Relaxed structures: Fd-3m LaRu2(111) on P-3m1 HfS2(0001)

3 cells of LaRu2(111) on 7 of HfS2(0001), with [1-21] along [5-4-10]; the film is strained by +2.4% and +2.4% in the plane and −3.9% along its normal. The learned potential PET-MAD placed the film on the substrate, for up to three pairs of terminations. DFT then relaxed up to 6 Å on each side of the interface, with the rest of the substrate held and the rest of the film rigid, and the same atoms of each slab alone.

The strained slab of Fd-3m LaRu2(111) alone (18 La and 36 Ru atoms), relaxed in r2SCAN+rVV10:
54
Lattice="-1.8149 9.4306 0 -7.2596 -6.287 0 0 0 25.6" pbc="T T F"
La -4.308 -3.066 6.959
Ru -7.325 -2.012 6.972
Ru -1.88 -0.967 6.973
La -7.926 1.125 6.959
La -2.485 2.177 6.96
Ru -5.509 3.225 6.956
Ru -6.982 -3.732 8.599
Ru -5.996 -0.868 8.601
Ru -3.521 -0.401 8.616
Ru -0.547 0.173 8.6
Ru -5.17 1.51 8.592
Ru -7.15 3.784 8.607
Ru -4.186 4.365 8.593
Ru -1.71 4.832 8.614
Ru -3.36 6.744 8.597
La -4.274 -3.056 10.331
La -7.905 1.132 10.327
La -2.456 2.185 10.331
Ru -6.68 -5.147 10.96
Ru -4.868 0.098 10.961
Ru -3.053 5.335 10.958
La -7.301 -2.017 11.348
La -1.857 -0.969 11.348
La -5.486 3.224 11.34
Ru -5.466 -4.115 12.962
Ru -4.563 -1.491 12.957
Ru -6.369 0.611 12.966
Ru -3.651 1.124 12.962
Ru -0.925 1.659 12.966
Ru -8.193 2.701 12.957
Ru -2.748 3.749 12.957
Ru -4.554 5.85 12.966
Ru -1.837 6.363 12.962
La -7.188 -1.982 14.538
La -1.744 -0.934 14.538
La -5.374 3.257 14.538
Ru -4.127 -3.013 15.122
Ru -7.756 1.179 15.122
Ru -2.312 2.227 15.122
La -6.603 -5.164 15.569
La -4.788 0.076 15.569
La -2.974 5.315 15.569
Ru -3.056 -2.089 17.152
Ru -6.686 2.102 17.152
Ru -1.241 3.15 17.152
Ru -5.902 -2.812 17.271
Ru -7.824 -0.568 17.281
Ru -2.379 0.48 17.281
Ru -4.087 2.427 17.271
Ru -6.009 4.671 17.281
Ru -2.272 7.666 17.271
La -7.335 -5.755 18.724
La -5.52 -0.516 18.724
La -3.705 4.723 18.724

The interface (28 Hf, 18 La, 36 Ru and 56 S atoms), relaxed in r2SCAN+rVV10:
138
Lattice="-1.8149 9.4306 0 -7.2596 -6.287 0 0 0 48" pbc="T T F"
S -7.261 -2.104 6.558
S -3.632 -2.104 6.558
S -5.446 1.04 6.558
S -1.817 1.04 6.558
S -7.261 4.183 6.558
S -3.631 4.183 6.558
S -1.817 7.327 6.558
Hf -5.45 -3.157 7.994
Hf -7.265 -0.014 7.994
Hf -3.635 -0.014 7.994
Hf -5.45 3.13 7.994
Hf -1.82 3.13 7.994
Hf -3.635 6.273 7.994
Hf -1.82 9.417 7.994
S -7.263 -4.199 9.429
S -5.448 -1.055 9.429
S -1.818 -1.055 9.429
S -7.263 2.088 9.429
S -3.633 2.088 9.429
S -5.448 5.232 9.429
S -1.818 5.232 9.429
S -7.26 -2.096 12.44
S -3.63 -2.096 12.44
S -5.445 1.048 12.44
S -1.815 1.048 12.44
S -7.26 4.191 12.44
S -3.63 4.191 12.44
S -1.815 7.335 12.44
Hf -5.445 -3.143 13.876
Hf -7.26 0 13.876
Hf -3.63 0 13.876
Hf 0 0 13.876
Hf -5.445 3.143 13.876
Hf -1.815 3.144 13.876
Hf -3.63 6.287 13.876
S -7.26 -4.191 15.311
S -5.445 -1.048 15.311
S -1.815 -1.048 15.311
S -7.26 2.096 15.311
S -3.63 2.096 15.311
S -5.445 5.239 15.311
S -1.815 5.239 15.311
S -7.26 -2.096 18.325
S -3.63 -2.096 18.325
S -5.445 1.048 18.325
S -1.815 1.048 18.325
S -7.26 4.191 18.325
S -3.63 4.191 18.325
S -1.815 7.335 18.325
Hf -5.445 -3.143 19.761
Hf -7.26 0 19.761
Hf -3.63 0 19.761
Hf 0 0 19.761
Hf -5.445 3.143 19.761
Hf -1.815 3.144 19.761
Hf -3.63 6.287 19.761
S -7.26 -4.191 21.197
S -5.445 -1.048 21.197
S -1.815 -1.048 21.197
S -7.26 2.096 21.197
S -3.63 2.096 21.197
S -5.445 5.239 21.197
S -1.815 5.239 21.197
S -7.295 -2.106 24.219
S -3.646 -2.11 24.189
S -5.482 1.03 24.189
S -1.838 1.058 24.184
S -7.281 4.198 24.169
S -3.636 4.191 24.205
S -1.832 7.312 24.193
Hf -5.464 -3.15 25.613
Hf -7.275 -0.017 25.629
Hf -3.644 -0.015 25.6
Hf -0.022 -0.016 25.563
Hf -5.465 3.136 25.578
Hf -1.845 3.124 25.64
Hf -3.655 6.288 25.626
S -1.832 -1.054 27.112
S -5.426 -1.044 27.116
S -7.26 2.099 27.105
S -3.659 2.058 27.117
S -5.489 5.243 27.113
S -7.271 -4.222 27.163
S -1.867 5.224 27.18
La -7.198 -1.896 29.296
La -4.307 3.809 29.387
La -1.777 9.153 29.378
Ru -3.132 -2.174 31.054
Ru -5.286 1.082 31.099
Ru -7.332 -4.318 31.224
Ru -4.836 -3.901 31.191
Ru -7.703 0.441 31.15
Ru -2.831 1.278 31.229
Ru -6.759 3.045 31.198
Ru -2.83 6.175 31.226
Ru -1.907 3.76 31.254
La -6.145 -1.552 32.797
La -0.64 -0.531 32.817
La -4.369 3.639 32.882
Ru -5.501 -4.629 33.394
Ru -3.628 0.538 33.364
Ru -1.962 5.762 33.412
La -3.114 -2.64 33.858
La -6.738 1.524 33.958
La -1.307 2.572 33.972
Ru -5.865 -3.247 35.485
Ru -7.673 -1.144 35.476
Ru -4.946 -0.625 35.481
Ru -2.228 -0.096 35.476
Ru -4.05 1.992 35.485
Ru -8.575 3.566 35.481
Ru -5.858 4.095 35.476
Ru -3.131 4.614 35.481
Ru -2.235 7.231 35.485
La -6.764 1.465 37.152
La -1.319 2.513 37.152
La -4.949 6.704 37.152
Ru -6.156 -1.676 37.5
Ru -4.342 3.563 37.5
Ru -2.527 8.803 37.5
La -3.739 0.416 38.165
La -7.369 4.607 38.165
La -1.924 5.655 38.165
Ru -7.255 -2.631 39.853
Ru -4.776 -2.17 39.851
Ru -6.443 -0.233 39.851
Ru -0.998 0.814 39.851
Ru -8.406 2.022 39.851
Ru -5.441 2.608 39.853
Ru -2.961 3.07 39.851
Ru -4.628 5.006 39.851
Ru -3.626 7.847 39.853
La -3.737 0.411 41.519
Ru -6.753 1.476 41.509
Ru -1.308 2.524 41.509
La -7.367 4.602 41.519
La -1.922 5.65 41.519
Ru -4.938 6.715 41.509

The strained slab of Fd-3m LaRu2(111) alone (18 La and 36 Ru atoms), relaxed in r2SCAN+rVV10:
54
Lattice="-1.8149 9.4306 0 -7.2596 -6.287 0 0 0 25.6" pbc="T T F"
La -6.37 -0.79 6.903
La -0.914 0.259 6.904
La -4.549 4.454 6.903
Ru -7.277 -3.965 8.424
Ru -4.568 -3.494 8.398
Ru -8.19 0.694 8.399
Ru -5.459 1.278 8.422
Ru -2.752 1.742 8.399
Ru -3.645 6.516 8.424
Ru -3.533 -0.94 8.452
Ru -7.157 3.255 8.452
Ru -1.72 4.3 8.452
La -6.212 -1.686 10.077
La -0.765 -0.638 10.076
La -4.396 3.554 10.077
Ru -3.761 0.33 10.515
Ru -7.392 4.522 10.516
Ru -1.947 5.569 10.515
La -6.808 1.408 11.13
La -1.364 2.455 11.13
La -4.994 6.647 11.13
Ru -6.801 -5.889 12.666
Ru -5.905 -3.272 12.67
Ru -7.713 -1.169 12.661
Ru -4.986 -0.65 12.666
Ru -2.269 -0.121 12.661
Ru -4.09 1.967 12.67
Ru -5.899 4.07 12.661
Ru -3.171 4.589 12.666
Ru -2.276 7.206 12.67
La -6.804 1.44 14.337
La -1.359 2.488 14.337
La -4.989 6.679 14.337
Ru -6.197 -1.701 14.685
Ru -4.382 3.538 14.685
Ru -2.567 8.778 14.685
La -3.78 0.391 15.35
La -7.41 4.582 15.35
La -1.965 5.63 15.35
Ru -7.296 -2.656 17.038
Ru -4.817 -2.194 17.036
Ru -6.484 -0.258 17.036
Ru -1.039 0.79 17.036
Ru -8.447 1.997 17.036
Ru -5.481 2.583 17.038
Ru -3.002 3.045 17.036
Ru -4.669 4.981 17.036
Ru -3.666 7.822 17.038
Ru -3.164 -2.741 18.694
La -3.778 0.386 18.704
Ru -6.794 1.451 18.694
Ru -1.349 2.499 18.694
La -7.408 4.577 18.704
La -1.963 5.625 18.704
